Relaxed point defects in InSc2AgAu2O6 (C2/m)

Each is one defect in a periodic cell, named by the atoms that it adds and removes. Nearby atoms may have rearranged, and its site needn't be the most stable one. Unless it was free, the lattice is the bulk crystal's, which may come from another functional.

One O vacancy (Ag5Au10In5O29Sc10, charge +2), loosely relaxed in r2SCAN:
59
Lattice="-7.5146 0 6.1883 0 9.7449 0 -6.569 4.8724 -6.1809" pbc="T T T"
Sc -6.572 8.148 -6.157
Sc -6.573 11.341 -6.137
O -7.485 9.739 -5.18
O -7.509 6.519 -5.119
O -7.516 12.971 -5.116
Ag -5.16 4.85 -3.15
Au -7.516 6.527 -3.078
Au -4.68 7.965 -3.102
Ag -7.529 9.736 -3.075
Au -4.677 11.519 -3.101
Au -7.533 12.954 -3.073
O -1.821 3.184 -1.07
O -1.811 6.564 -1.07
O -4.693 8.038 -1.069
O -10.226 8.175 -1.095
O -10.223 11.317 -1.093
O -4.687 11.455 -1.066
O -7.515 3.216 -1.033
O -4.724 4.876 -0.983
O -7.51 6.533 -1.037
O -7.503 9.75 -0.974
O -1.97 9.749 -1.024
O -10.446 4.874 -0.908
Sc -11.165 6.659 -0.229
Sc -11.164 12.835 -0.235
In -2.806 4.873 -0.074
In -0.12 9.745 -0.066
Sc -2.848 1.614 -0.003
Sc -5.626 3.297 0.031
Sc -5.627 6.451 0.036
Sc -2.846 8.129 -0.021
In -5.602 9.745 -0.019
In -8.469 4.875 0.062
Sc -8.372 8.155 0.056
In -11.247 9.745 0.103
Sc -8.377 11.337 0.064
O -9.462 3.181 1.035
O -3.745 3.211 1.039
O -6.571 4.873 1.04
O -3.739 6.535 1.038
O -9.458 6.566 1.034
O -12.183 7.987 1.048
O -9.348 9.743 1.018
O -3.725 9.741 0.996
O -12.178 11.499 1.049
O -6.549 8.077 1.099
O -6.545 11.414 1.099
Au -6.549 1.609 3.139
Au -9.411 3.189 3.078
Au -3.715 3.246 3.056
Ag -6.556 4.877 3.145
Au -3.711 6.5 3.056
Au -9.399 6.561 3.077
Au -6.552 8.125 3.14
Ag -9.396 9.743 3.093
Ag -3.833 9.74 3.115
O -6.538 1.583 5.206
O -6.541 8.161 5.208
O -6.549 4.876 5.259

One O vacancy (Ag5Au10In5O29Sc10), relaxed in r2SCAN:
59
Lattice="-7.5146 0 6.1883 0 9.7449 0 -6.569 4.8724 -6.1809" pbc="T T T"
Sc -6.594 8.146 -6.142
O -7.489 9.74 -5.183
O -7.52 6.531 -5.073
O -7.535 12.924 -5.1
Ag -4.655 4.893 -3.105
Au -4.667 8.046 -3.088
Au -10.309 8.056 -3.054
Ag -7.5 9.773 -3.091
Au -4.705 11.409 -3.089
Ag -10.229 4.868 -3.028
Au -7.536 6.513 -3.023
Au -7.542 12.989 -3.049
O -1.858 6.556 -1.096
O -4.69 8.077 -1.056
O -1.869 3.181 -1.021
O -7.54 3.287 -0.997
O -4.718 4.889 -1.012
O -7.539 6.545 -0.972
O -10.287 8.022 -0.985
O -7.505 9.775 -0.99
O -1.911 9.755 -0.995
O -10.326 11.411 -1.049
O -4.661 11.416 -1.045
O -10.319 4.896 -0.901
Sc -11.364 6.451 -0.059
Sc -2.798 8.097 -0.065
Sc -5.634 3.285 -0.042
In -2.808 4.905 -0.039
Sc -5.633 6.474 0.017
Sc -8.395 8.22 -0.044
In -11.272 9.739 0.049
In -0.041 9.721 0.029
In -5.596 9.758 0.039
Sc -8.448 11.396 -0.021
Sc -11.284 12.997 0.021
Sc -2.824 1.599 0.065
In -8.487 4.937 0.271
O -12.216 4.862 0.988
O -6.468 4.86 1.031
O -3.709 9.723 1.03
O -9.355 9.762 0.988
O -6.58 11.431 1.05
O -9.445 3.123 1.102
O -3.771 3.224 1.076
O -3.782 6.552 1.059
O -12.229 8.046 1.068
O -6.583 8.093 1.056
O -12.248 11.413 1.062
Au -9.38 6.489 2.327
Au -6.581 1.672 3.086
Au -9.426 3.152 3.138
Ag -6.486 4.862 3.125
Au -3.766 6.538 3.093
Au -6.613 8.077 3.093
Ag -9.372 9.719 3.089
O -6.599 1.664 5.13
O -6.574 8.081 5.124
O -6.59 4.844 5.212
Sc -7.572 6.47 6.118

One O vacancy (Ag5Au10In5O29Sc10, charge +1, atomic moments summing to 0.8 μB), loosely relaxed in r2SCAN:
59
Lattice="-7.5146 0 6.1883 0 9.7449 0 -6.569 4.8724 -6.1809" pbc="T T T"
Sc -6.599 8.149 -6.108
In -6.628 14.586 -6.128
O -7.497 9.754 -5.187
O -7.526 6.531 -5.056
O -7.553 12.908 -5.096
Ag -4.61 4.951 -3.123
Au -10.323 8.041 -3.058
Au -4.674 8.045 -3.093
Ag -7.458 9.851 -3.109
Au -4.693 11.43 -3.084
Ag -10.184 4.854 -3.017
Au -7.548 6.5 -3.008
Au -7.562 12.983 -3.042
O -1.859 6.532 -1.123
O -4.705 8.085 -1.06
O -10.332 11.41 -1.052
O -1.872 3.194 -1.019
O -7.553 3.292 -0.994
O -4.715 4.898 -1.023
O -7.552 6.524 -0.957
O -10.29 8.021 -0.99
O -7.482 9.814 -1.022
O -1.917 9.757 -0.994
O -4.659 11.417 -1.048
O -10.289 4.909 -0.883
Sc -11.421 6.453 -0.163
Sc -5.646 3.293 -0.065
Sc -2.814 8.107 -0.071
Sc -8.372 8.26 -0.147
In -2.829 4.897 -0.007
Sc -5.639 6.473 0.009
Sc -8.453 11.407 -0.017
Sc -11.288 13.006 -0.003
Sc -2.829 1.601 0.065
In -11.263 9.74 0.072
In -5.596 9.764 0.057
In -8.493 4.95 0.355
O -12.212 4.883 0.963
O -6.445 4.858 1.038
O -6.623 8.093 1.048
O -9.335 9.73 0.979
O -3.71 9.718 1.036
O -6.588 11.437 1.049
O -9.473 3.104 1.113
O -3.785 3.214 1.081
O -3.785 6.562 1.061
O -12.201 8.012 1.063
O -12.244 11.427 1.071
Au -9.207 6.195 2.739
Au -6.622 1.68 3.074
Au -9.446 3.174 3.14
Ag -6.463 4.878 3.136
Au -3.778 6.545 3.095
Au -6.66 8.06 3.079
Ag -9.344 9.767 3.089
O -6.661 1.67 5.107
O -6.589 8.083 5.111
O -6.579 4.838 5.232
Sc -7.557 6.47 6.128

One O vacancy (Ag5Au10In5O29Sc10, charge -2), relaxed in r2SCAN:
59
Lattice="-7.5146 0 6.1883 0 9.7449 0 -6.569 4.8724 -6.1809" pbc="T T T"
In -6.598 14.597 -6.148
O -7.474 9.684 -5.158
O -7.506 6.548 -5.12
O -7.529 12.949 -5.063
Ag -4.622 4.925 -3.105
Au -7.459 6.599 -3.074
Au -4.629 8.054 -3.114
Ag -7.369 9.658 -3.067
Au -4.699 11.389 -3.078
Ag -10.322 14.576 -3.067
Au -10.299 8.043 -3.047
Au -7.522 13.009 -3.02
O -10.35 11.406 -1.083
O -1.892 3.187 -1.039
O -7.521 3.305 -0.979
O -10.456 4.843 -0.995
O -4.69 4.879 -1.021
O -1.845 6.518 -0.958
O -7.444 6.655 -1.049
O -10.278 8.006 -0.988
O -4.673 8.109 -1.042
O -7.489 9.756 -0.972
O -1.897 9.782 -0.951
O -4.659 11.414 -1.036
Sc -2.785 8.102 -0.089
Sc -8.46 11.399 -0.058
Sc -5.651 3.3 -0.04
In -2.812 4.894 0.023
Sc -11.312 6.426 -0.03
Sc -5.633 6.481 -0.048
Sc -0.061 6.463 0.009
Sc -8.398 8.184 0.027
In -11.27 9.73 0.047
In -5.605 9.754 0.048
Sc -11.284 12.989 -0.032
Sc -2.82 1.598 0.053
In -8.533 5.015 0.446
O -9.353 9.827 0.906
O -12.209 4.846 0.999
O -6.363 4.876 1.044
O -12.289 8.064 0.999
O -3.714 9.732 1.022
O -6.588 11.439 1.048
O -9.509 3.044 1.094
O -3.761 3.21 1.089
O -3.783 6.574 1.052
O -6.56 8.077 1.078
O -12.252 11.392 1.078
Au -9.559 6.814 2.316
Au -6.587 1.663 3.081
Au -9.465 3.096 3.123
Ag -6.414 4.889 3.123
Au -3.78 6.561 3.072
Au -6.642 8.06 3.115
Ag -9.444 9.457 3.079
O -6.572 1.642 5.12
O -6.593 4.878 5.196
O -6.621 8.049 5.152
Sc -7.531 3.266 6.156

One O vacancy (Ag5Au10In5O29Sc10, charge -1, atomic moments summing to 0.7 μB), relaxed in r2SCAN:
59
Lattice="-7.5146 0 6.1883 0 9.7449 0 -6.569 4.8724 -6.1809" pbc="T T T"
O -7.478 9.705 -5.161
O -7.515 6.538 -5.101
O -7.528 12.944 -5.066
Ag -4.635 4.908 -3.109
Au -10.304 8.046 -3.059
Au -4.632 8.04 -3.104
Ag -7.423 9.7 -3.075
Au -4.698 11.398 -3.083
Ag -10.261 4.849 -3.041
Au -7.497 6.546 -3.05
Au -7.531 13.009 -3.02
O -4.676 8.091 -1.052
O -10.336 11.412 -1.06
O -1.881 3.184 -1.029
O -7.542 3.314 -0.973
O -4.704 4.883 -1.018
O -1.854 6.538 -0.985
O -7.503 6.581 -1.008
O -10.286 8.024 -0.999
O -7.494 9.774 -0.982
O -1.907 9.756 -0.974
O -4.663 11.416 -1.042
O -10.356 4.87 -0.94
Sc -11.34 6.443 -0.066
Sc -2.793 8.095 -0.053
Sc -2.821 1.595 0.05
Sc -5.645 3.296 -0.042
Sc -0.022 3.27 0.005
In -2.812 4.898 0.002
Sc -5.635 6.477 -0.024
Sc -0.062 6.469 -0.017
Sc -8.399 8.207 -0.029
In -11.273 9.738 0.049
In -0.037 9.72 0.028
In -5.597 9.755 0.045
Sc -8.454 11.403 -0.031
Sc -11.282 12.998 -0.005
In -8.514 4.985 0.355
O -9.355 9.796 0.946
O -12.211 4.86 0.984
O -6.421 4.871 1.038
O -12.256 8.052 1.029
O -3.713 9.733 1.033
O -6.582 11.435 1.047
O -9.475 3.093 1.103
O -3.767 3.214 1.077
O -3.797 6.558 1.065
O -6.575 8.086 1.06
O -12.245 11.409 1.072
Au -9.5 6.715 2.252
Au -6.586 1.664 3.079
Au -9.445 3.124 3.134
Ag -6.44 4.873 3.125
Au -3.778 6.546 3.091
Au -6.623 8.063 3.1
Ag -9.407 9.516 3.079
O -6.59 1.654 5.12
O -6.596 8.063 5.136
O -6.594 4.864 5.207

One O vacancy (Ag5Au10In5O29Sc10, charge +1, atomic moments summing to 0.8 μB), relaxed in HSE06:
59
Lattice="-7.5146 0 6.1883 0 9.7449 0 -6.569 4.8724 -6.1809" pbc="T T T"
Sc -6.604 8.157 -6.128
O -7.497 9.747 -5.191
O -7.525 6.543 -5.069
O -7.54 12.922 -5.089
Ag -4.64 4.93 -3.111
Au -10.316 8.039 -3.054
Au -4.663 8.043 -3.094
Ag -7.477 9.819 -3.106
Au -4.679 11.427 -3.083
Ag -10.225 4.858 -3.024
Au -7.546 6.519 -3.024
Au -7.538 12.974 -3.047
O -1.86 6.539 -1.082
O -4.691 8.074 -1.063
O -4.659 11.425 -1.051
O -1.874 3.21 -1.039
O -7.526 3.259 -1.004
O -4.719 4.889 -0.999
O -7.553 6.531 -0.969
O -10.286 8.01 -0.99
O -7.488 9.807 -1.009
O -1.915 9.751 -0.984
O -10.325 11.428 -1.045
O -10.293 4.928 -0.866
Sc -11.438 6.463 -0.145
Sc -8.37 8.262 -0.138
Sc -2.825 1.604 0.049
Sc -5.63 3.281 -0.033
In -2.826 4.904 -0.003
Sc -5.631 6.477 0.009
Sc -0.044 6.474 -0.038
Sc -2.807 8.107 -0.041
In -0.06 9.716 0.047
In -5.592 9.761 0.039
Sc -8.452 11.4 -0.008
Sc -11.294 13.008 0.012
In -11.265 9.745 0.054
In -8.463 4.908 0.24
O -12.223 4.884 0.963
O -6.488 4.865 1.022
O -9.344 9.727 0.966
O -3.718 9.731 1.018
O -9.444 3.149 1.106
O -3.774 3.212 1.085
O -3.796 6.558 1.076
O -12.203 8.023 1.064
O -6.625 8.089 1.051
O -12.227 11.427 1.075
O -6.59 11.422 1.056
Au -9.198 6.197 2.773
Au -6.619 1.665 3.075
Au -9.423 3.237 3.126
Ag -6.497 4.862 3.132
Au -3.781 6.551 3.105
Au -6.668 8.05 3.079
Ag -9.375 9.731 3.088
O -6.651 1.674 5.103
O -6.586 8.077 5.11
O -6.58 4.85 5.237

One O vacancy (Ag5Au10In5O29Sc10), loosely relaxed in HSE06:
59
Lattice="-7.5146 0 6.1883 0 9.7449 0 -6.569 4.8724 -6.1809" pbc="T T T"
Sc -6.595 8.15 -6.149
O -7.491 9.736 -5.186
O -7.52 6.535 -5.078
O -7.532 12.929 -5.09
Ag -4.654 4.895 -3.103
Au -10.313 8.054 -3.053
Au -4.671 8.053 -3.091
Ag -7.5 9.776 -3.092
Au -4.698 11.415 -3.087
Ag -10.242 4.868 -3.037
Au -7.53 6.525 -3.035
Au -7.535 12.985 -3.048
O -1.862 6.556 -1.052
O -4.686 8.072 -1.061
O -10.324 11.414 -1.053
O -1.872 3.185 -1.03
O -7.531 3.268 -1.003
O -4.714 4.886 -1.003
O -7.535 6.55 -0.987
O -10.286 8.016 -0.988
O -7.502 9.778 -0.985
O -1.907 9.753 -0.988
O -4.667 11.422 -1.047
O -10.323 4.897 -0.902
Sc -11.369 6.447 -0.06
Sc -8.39 8.222 -0.051
Sc -5.632 3.287 -0.027
In -2.812 4.9 -0.027
Sc -5.632 6.472 0.019
Sc -2.8 8.104 -0.047
In -11.271 9.741 0.041
In -0.041 9.721 0.028
In -5.597 9.756 0.034
Sc -8.451 11.389 -0.013
Sc -11.282 12.998 0.021
Sc -2.825 1.6 0.056
In -8.484 4.93 0.231
O -12.221 4.86 0.983
O -6.486 4.864 1.021
O -3.719 9.733 1.019
O -9.361 9.754 0.98
O -9.438 3.133 1.099
O -3.771 3.215 1.083
O -3.787 6.551 1.069
O -12.227 8.047 1.066
O -6.584 8.091 1.059
O -12.235 11.413 1.069
O -6.582 11.427 1.056
Au -9.376 6.481 2.34
Au -6.581 1.667 3.087
Au -9.409 3.159 3.131
Ag -6.501 4.861 3.121
Au -3.766 6.543 3.096
Au -6.607 8.076 3.094
Ag -9.373 9.714 3.09
O -6.601 1.667 5.126
O -6.576 8.076 5.123
O -6.588 4.85 5.216
Sc -7.567 6.47 6.135

One O vacancy (Ag5Au10In5O29Sc10, charge -1, atomic moments summing to 0.7 μB), relaxed in HSE06:
59
Lattice="-7.5146 0 6.1883 0 9.7449 0 -6.569 4.8724 -6.1809" pbc="T T T"
O -7.478 9.703 -5.161
O -7.515 6.542 -5.099
O -7.519 12.949 -5.054
Ag -10.286 4.849 -3.052
Ag -4.627 4.913 -3.103
Au -7.492 6.557 -3.059
Au -10.308 8.043 -3.06
Au -4.626 8.037 -3.103
Ag -7.438 9.719 -3.076
Au -4.685 11.403 -3.08
Au -7.521 12.999 -3.019
O -4.671 8.083 -1.05
O -10.335 11.421 -1.062
O -1.876 3.189 -1.036
O -7.531 3.296 -0.981
O -4.704 4.882 -1.002
O -7.486 6.592 -1.027
O -10.285 8.012 -1.006
O -7.489 9.783 -0.98
O -1.903 9.755 -0.957
O -4.667 11.427 -1.045
O -10.375 4.87 -0.946
O -1.85 6.537 -0.945
Sc -11.353 6.441 -0.072
Sc -2.819 1.596 0.039
Sc -5.642 3.296 -0.019
Sc -0.02 3.273 0.011
In -2.809 4.898 0.005
Sc -5.632 6.478 -0.005
Sc -0.057 6.469 -0.003
Sc -2.789 8.099 -0.035
Sc -8.39 8.215 -0.046
In -11.272 9.738 0.037
In -0.037 9.721 0.029
In -5.595 9.757 0.035
Sc -8.457 11.4 -0.018
Sc -11.283 12.997 0.004
In -8.513 4.981 0.299
O -9.357 9.789 0.92
O -12.216 4.863 0.982
O -6.446 4.872 1.029
O -12.249 8.051 1.031
O -3.721 9.743 1.02
O -9.465 3.108 1.1
O -3.764 3.211 1.081
O -3.798 6.556 1.079
O -6.579 8.093 1.062
O -12.231 11.405 1.08
O -6.583 11.43 1.056
Au -9.462 6.684 2.241
Au -6.591 1.66 3.082
Au -9.429 3.144 3.127
Ag -6.51 4.879 3.122
Au -3.78 6.548 3.097
Au -6.632 8.063 3.101
Ag -9.412 9.462 3.078
O -6.597 1.659 5.116
O -6.595 8.06 5.136
O -6.593 4.867 5.215

One O vacancy (Ag5Au10In5O29Sc10, charge -2), loosely relaxed in HSE06:
59
Lattice="-7.5146 0 6.1883 0 9.7449 0 -6.569 4.8724 -6.1809" pbc="T T T"
In -6.597 14.601 -6.14
O -7.507 6.56 -5.103
O -7.471 9.684 -5.148
O -7.522 12.959 -5.05
Ag -4.61 4.935 -3.097
Au -7.45 6.605 -3.07
Au -10.294 8.046 -3.053
Au -4.576 8.026 -3.113
Ag -7.393 9.683 -3.063
Au -4.679 11.391 -3.072
Ag -10.328 14.581 -3.076
Au -7.513 13.01 -3.018
O -7.428 6.663 -1.054
O -10.356 11.426 -1.084
O -1.881 3.2 -1.042
O -7.514 3.305 -0.987
O -10.461 4.833 -1
O -4.694 4.887 -1
O -10.277 7.998 -1.006
O -4.675 8.099 -1.028
O -7.475 9.778 -0.973
O -4.659 11.43 -1.039
O -1.838 6.517 -0.905
O -1.89 9.797 -0.91
Sc -11.339 6.426 -0.083
Sc -2.784 8.112 -0.077
Sc -2.813 1.606 0.045
Sc -5.646 3.306 -0.016
Sc -0.012 3.27 -0.002
In -2.812 4.895 0.028
Sc -5.631 6.492 -0.013
Sc -0.059 6.465 0.029
Sc -8.394 8.211 0
In -11.27 9.731 0.036
In -5.599 9.758 0.039
Sc -8.464 11.404 -0.043
Sc -11.291 12.986 -0.014
In -8.529 4.995 0.346
O -9.355 9.833 0.863
O -12.208 4.862 0.993
O -6.402 4.877 1.038
O -12.266 8.044 0.983
O -3.723 9.751 1.015
O -9.492 3.072 1.094
O -3.763 3.216 1.091
O -3.788 6.574 1.067
O -6.575 8.094 1.081
O -12.233 11.388 1.091
O -6.585 11.439 1.052
Au -9.501 6.712 2.222
Au -6.598 1.661 3.076
Au -9.445 3.143 3.121
Ag -6.534 4.896 3.123
Au -3.788 6.563 3.081
Au -6.661 8.063 3.12
Ag -9.461 9.239 3.101
O -6.596 1.652 5.107
O -6.597 4.882 5.211
O -6.618 8.048 5.161

One O vacancy (Ag5Au10In5O29Sc10, charge +2), loosely relaxed in HSE06:
59
Lattice="-7.5146 0 6.1883 0 9.7449 0 -6.569 4.8724 -6.1809" pbc="T T T"
Sc -6.616 8.178 -6.139
O -7.492 9.757 -5.189
O -7.529 6.559 -5.103
O -7.535 12.942 -5.116
Ag -4.68 4.923 -3.106
Au -7.551 6.53 -3.068
Au -10.325 8.044 -3.052
Au -4.677 8.036 -3.094
Ag -7.468 9.82 -3.115
Au -4.662 11.438 -3.078
Au -7.509 12.932 -3.098
Ag -10.248 4.879 -3.041
Au -10.363 11.44 -3.048
O -7.469 3.148 -1.074
O -1.882 3.247 -1.065
O -4.714 8.069 -1.054
O -4.728 4.89 -0.98
O -7.553 6.529 -1.012
O -1.885 6.562 -0.989
O -10.294 8.018 -0.993
O -1.927 9.749 -0.995
O -7.479 9.834 -1.028
O -4.655 11.431 -1.05
O -10.311 11.452 -1.017
O -10.288 4.962 -0.88
Sc -11.483 6.485 -0.197
Sc -8.363 8.282 -0.218
In -8.378 4.781 -0.069
Sc -2.818 1.606 0.015
Sc -5.596 3.263 -0.009
In -2.842 4.899 0.038
Sc -5.629 6.478 0.025
Sc -0.022 6.484 -0.009
Sc -2.83 8.138 -0.002
In -0.062 9.729 0.022
In -5.598 9.759 0.031
Sc -8.455 11.37 0.04
Sc -11.301 13.025 0.027
In -11.269 9.753 0.054
O -12.221 4.911 0.953
O -6.564 4.861 0.996
O -6.682 8.072 1.044
O -9.339 9.696 0.959
O -3.731 9.753 1.016
O -9.406 3.232 1.084
O -3.772 3.205 1.092
O -3.82 6.567 1.103
O -12.192 8.017 1.057
O -12.209 11.446 1.082
O -6.585 11.412 1.055
Au -6.634 1.665 3.064
Au -9.404 3.317 3.098
Ag -6.482 4.823 3.105
Au -9.021 6.13 3.099
Au -6.705 8.028 3.069
Ag -9.399 9.706 3.082
O -6.69 1.688 5.081
O -6.58 8.08 5.101
O -6.569 4.861 5.225
